Relaxed surfaces of Li2ZnGa (P-43m)

Miller indices refer to the conventional cell with roughly a = 6.1 Å. A slab's termination, or an adsorbate's site, needn't be the most stable one. Unless it was free, the lattice is the bulk crystal's, which may come from another functional.

A (111) slab (12 Ga, 24 Li and 12 Zn atoms), relaxed in r2SCAN with the first 16 atoms held:
48
Lattice="8.6874 0 0 4.3437 7.5235 0 0 0 23.8272" pbc="T T F"
Li 4.344 2.508 10.633
Li 8.687 2.547 10.577
Li 6.55 6.25 10.577
Li 10.825 6.25 10.577
Li 0 0 11.477
Zn 4.344 0 11.477
Zn 2.172 3.762 11.477
Zn 6.516 3.762 11.477
Ga 8.687 5.016 12.335
Ga 2.196 1.268 12.374
Ga 6.492 1.268 12.374
Ga 4.344 4.988 12.374
Zn 4.344 2.508 13.251
Li 8.687 2.508 13.251
Li 6.516 6.27 13.251
Li 10.859 6.27 13.251
Li 1.949 1.125 6.974
Li 6.738 1.125 6.974
Li 8.687 5.016 7.001
Li 4.344 5.273 6.974
Li 4.344 2.508 7.928
Zn 8.687 2.506 8.093
Zn 6.514 6.27 8.093
Zn 10.861 6.27 8.093
Ga 0 0 8.581
Ga 6.545 3.779 8.614
Ga 10.83 3.779 8.614
Ga 8.687 7.49 8.614
Li 2.191 1.265 9.63
Li 6.496 1.265 9.63
Li 4.344 4.993 9.63
Zn 8.687 5.016 9.628
Li 0 0 14.066
Li 4.344 0.053 14.19
Li 2.218 3.735 14.19
Li 6.47 3.735 14.19
Zn 2.151 1.242 15.233
Zn 6.537 1.242 15.233
Zn 4.344 5.04 15.233
Li 8.687 5.016 15.352
Ga 4.344 2.508 15.76
Ga 8.687 2.445 15.913
Ga 6.461 6.301 15.913
Ga 10.914 6.301 15.913
Zn 0 0 16.596
Li 4.344 0.076 16.956
Li 2.238 3.724 16.956
Li 6.449 3.724 16.956

A (111) slab (12 Ga, 24 Li and 12 Zn atoms), relaxed in r2SCAN with the first 20 atoms held:
48
Lattice="8.6874 0 0 4.3437 7.5235 0 0 0 24.6998" pbc="T T F"
Li 4.344 2.508 10.633
Li 8.687 2.547 10.577
Li 6.55 6.25 10.577
Li 10.825 6.25 10.577
Li 0 0 11.477
Zn 4.344 0 11.477
Zn 2.172 3.762 11.477
Zn 6.516 3.762 11.477
Ga 8.687 5.016 12.335
Ga 2.196 1.268 12.374
Ga 6.492 1.268 12.374
Ga 4.344 4.988 12.374
Zn 4.344 2.508 13.251
Li 8.687 2.508 13.251
Li 6.516 6.27 13.251
Li 10.859 6.27 13.251
Li 4.344 0.04 14.123
Li 2.206 3.742 14.123
Li 6.481 3.742 14.123
Li 0 0 14.179
Li 4.344 5.254 7.023
Li 8.687 5.091 7.069
Li 4.344 2.232 7.636
Zn 8.687 2.49 8.072
Zn 6.493 6.407 8.075
Zn 10.882 6.407 8.075
Ga 8.687 0.023 8.623
Ga 6.564 3.877 8.587
Ga 10.811 3.877 8.587
Ga 8.687 7.371 8.837
Li 2.174 1.298 9.462
Li 6.514 1.298 9.462
Li 4.344 4.99 9.654
Zn 8.687 4.967 9.74
Zn 2.205 1.287 14.966
Zn 6.482 1.287 14.966
Zn 4.344 5 15.102
Li 8.687 4.968 15.272
Ga 6.472 6.403 15.86
Ga 10.903 6.403 15.86
Ga 4.344 2.461 15.959
Ga 8.687 2.22 16.053
Li 8.687 7.409 16.812
Zn 4.344 7.076 16.906
Li 2.382 4.037 16.977
Li 6.305 4.037 16.977
Li 1.937 1.144 17.575
Li 6.751 1.144 17.575

A (110) slab (12 Ga, 24 Li and 12 Zn atoms), relaxed in r2SCAN with the first 16 atoms held:
48
Lattice="6.1429 0 0 0 8.6874 0 0 0 24.9535" pbc="T T F"
Li 1.56 0 11.442
Ga 4.59 0 11.432
Li 0 2.172 11.408
Zn 3.071 2.172 11.408
Li 1.56 4.344 11.374
Ga 4.59 4.344 11.384
Li 0 6.516 11.408
Zn 3.071 6.516 11.408
Zn 0 0 13.58
Zn 3.071 0 13.58
Ga 1.553 2.148 13.58
Li 4.583 2.138 13.58
Li 0 4.344 13.58
Li 3.071 4.344 13.58
Ga 1.553 6.54 13.58
Li 4.583 6.55 13.58
Li 1.643 0 6.859
Li 5.972 2.196 6.852
Li 5.972 6.492 6.852
Ga 4.513 0 7.042
Li 1.693 4.344 7.049
Ga 4.428 4.344 7.119
Zn 3.218 2.122 7.166
Zn 3.218 6.565 7.166
Li 0.01 0 9.11
Ga 1.524 2.225 9.113
Ga 1.524 6.462 9.113
Zn 6.14 4.344 9.154
Li 3.027 0 9.269
Li 4.622 2.217 9.327
Zn 3.064 4.344 9.312
Li 4.622 6.47 9.327
Li 1.583 4.344 15.541
Li 1.541 0 15.696
Ga 4.596 0 15.828
Zn 3.087 2.166 15.794
Li 6.12 2.164 15.78
Ga 4.577 4.344 15.834
Zn 3.087 6.521 15.794
Li 6.12 6.523 15.78
Zn 0.216 4.344 17.672
Zn 2.85 4.344 17.767
Ga 1.551 2.21 17.928
Ga 1.551 6.477 17.928
Li 2.973 0 17.956
Li 4.585 2.407 18.066
Li 4.585 6.28 18.066
Li 0.146 0 18.182

A (100) slab (8 Ga, 16 Li and 8 Zn atoms), relaxed in r2SCAN with the first 16 atoms held:
32
Lattice="6.1429 0 0 0 6.1429 0 0 0 24.7931" pbc="T T F"
Li 0 0 10.101
Zn 3.071 0 10.101
Zn 0 3.071 10.101
Zn 3.071 3.071 10.101
Ga 1.553 1.553 11.62
Li 4.583 1.56 11.613
Li 1.56 4.583 11.613
Ga 4.59 4.59 11.62
Li 0 0 13.173
Li 3.071 0 13.173
Li 0 3.071 13.173
Zn 3.071 3.071 13.173
Li 1.56 1.56 14.733
Ga 4.59 1.553 14.726
Ga 1.553 4.59 14.726
Li 4.583 4.583 14.733
Li 0 0 6.888
Li 3.071 0 6.878
Li 0 3.071 6.878
Zn 3.071 3.071 7.204
Ga 4.607 1.536 8.515
Ga 1.536 4.607 8.515
Li 1.533 1.533 8.659
Li 4.61 4.61 8.659
Li 0 0 16.215
Zn 3.071 0 16.254
Zn 0 3.071 16.254
Zn 3.071 3.071 16.314
Ga 1.533 1.533 17.626
Ga 4.61 4.61 17.626
Li 4.608 1.535 17.998
Li 1.535 4.608 17.998

A (210) slab (16 Ga, 32 Li and 16 Zn atoms), relaxed in r2SCAN with the first 25 atoms held:
64
Lattice="6.1429 0 0 0 13.7359 0 0 0 25.728" pbc="T T F"
Li 1.56 7.544 10.497
Li 0 2.747 11.151
Li 3.071 2.747 11.151
Li 0 9.615 11.151
Zn 3.071 9.615 11.151
Ga 1.553 4.83 11.845
Li 4.583 4.84 11.848
Li 1.56 11.686 11.805
Ga 4.59 11.683 11.815
Li 0 0 12.524
Zn 3.071 0 12.524
Zn 0 6.868 12.524
Zn 3.071 6.868 12.524
Li 1.56 2.05 13.244
Ga 4.59 2.053 13.234
Ga 1.553 8.906 13.204
Li 4.583 8.896 13.2
Li 0 4.121 13.898
Zn 3.071 4.121 13.898
Li 0 10.989 13.898
Li 3.071 10.989 13.898
Li 1.56 6.192 14.552
Ga 4.59 6.189 14.562
Ga 1.553 13.072 14.592
Li 4.583 13.082 14.596
Li 6.016 10.903 6.895
Zn 3.284 10.753 7.284
Ga 4.467 12.945 7.711
Li 1.695 13.001 7.716
Li 5.971 1.384 8.205
Li 3.081 8.074 8.228
Li 6.086 8.145 8.196
Zn 3.241 1.339 8.518
Li 1.638 3.486 8.871
Ga 1.522 10.267 9.021
Ga 4.523 3.446 9.078
Li 4.663 10.26 9.268
Li 6.064 5.497 9.665
Zn 0 12.352 9.699
Zn 3.132 5.5 9.757
Zn 3.077 12.311 9.823
Ga 1.525 0.655 10.331
Li 4.638 0.586 10.528
Ga 4.573 7.57 10.461
Zn 0.1 1.4 15.242
Zn 2.939 1.418 15.316
Zn 3.101 8.224 15.326
Li 6.109 8.23 15.379
Li 1.61 10.328 15.793
Li 4.601 3.263 16.032
Ga 1.551 3.463 15.952
Ga 4.558 10.329 16.074
Li 0.053 12.385 16.615
Li 2.993 5.59 16.701
Zn 3.011 12.394 16.679
Li 0.186 5.54 16.932
Ga 4.588 0.635 17.074
Ga 1.623 7.76 17.46
Li 1.514 0.898 17.603
Li 4.534 7.864 17.675
Zn 0.183 9.838 17.845
Zn 2.882 9.881 18.027
Ga 1.496 11.84 18.686
Li 4.615 11.963 18.837

A (100) slab (16 Ga, 32 Li and 16 Zn atoms), relaxed in r2SCAN:
64
Lattice="6.1429 0 0 0 12.2858 0 0 0 26.3458" pbc="T T F"
Li 0.156 9.188 6.871
Li 0.126 12.268 6.86
Li 2.997 12.098 6.957
Zn 2.868 9.401 7.259
Li 1.509 4.657 8.182
Li 4.521 7.436 8.445
Ga 1.57 1.525 8.461
Li 4.562 1.817 8.516
Ga 4.681 10.717 8.455
Ga 1.6 7.664 8.556
Li 1.434 10.774 8.792
Ga 4.608 4.565 8.856
Zn 3.128 0.002 10.049
Zn 2.856 3.134 9.985
Zn 6.06 9.108 10.044
Li 6.058 0.091 10.063
Zn 0.153 3.065 10.091
Zn 2.993 6.105 10.118
Li 0.091 6.154 10.117
Zn 3.167 9.211 10.065
Ga 4.548 1.654 11.51
Li 1.603 1.52 11.581
Ga 4.578 7.644 11.593
Li 1.574 7.743 11.553
Ga 1.529 10.731 11.56
Li 4.631 10.718 11.593
Ga 1.555 4.595 11.7
Li 4.566 4.552 11.66
Li 0.003 0.038 13.136
Li 3.097 0.025 13.129
Li 0.007 9.179 13.147
Zn 3.073 9.195 13.117
Li 6.136 3.036 13.199
Zn 3.07 3.052 13.228
Li 3.046 6.168 13.217
Li 6.14 6.181 13.21
Ga 4.588 10.738 14.646
Li 1.577 10.695 14.686
Ga 1.564 1.501 14.753
Li 4.569 1.6 14.792
Li 1.512 4.575 14.753
Ga 4.614 4.588 14.786
Li 4.54 7.663 14.765
Ga 1.595 7.797 14.835
Li 6.052 0.011 16.229
Zn 3.15 12.248 16.228
Zn 0.083 2.966 16.301
Zn 2.976 3.068 16.281
Zn 3.014 6.145 16.297
Li 0.085 6.234 16.282
Zn 5.99 9.207 16.255
Zn 3.286 9.277 16.361
Ga 1.535 10.708 17.49
Li 4.709 4.632 17.554
Ga 4.543 1.522 17.79
Li 1.581 7.96 17.83
Li 1.622 1.293 17.901
Ga 1.461 4.574 17.891
Ga 4.573 7.668 17.885
Li 4.634 10.8 18.164
Zn 3.275 3.259 19.087
Li 3.146 5.955 19.389
Li 5.987 3.045 19.475
Li 6.017 6.126 19.486
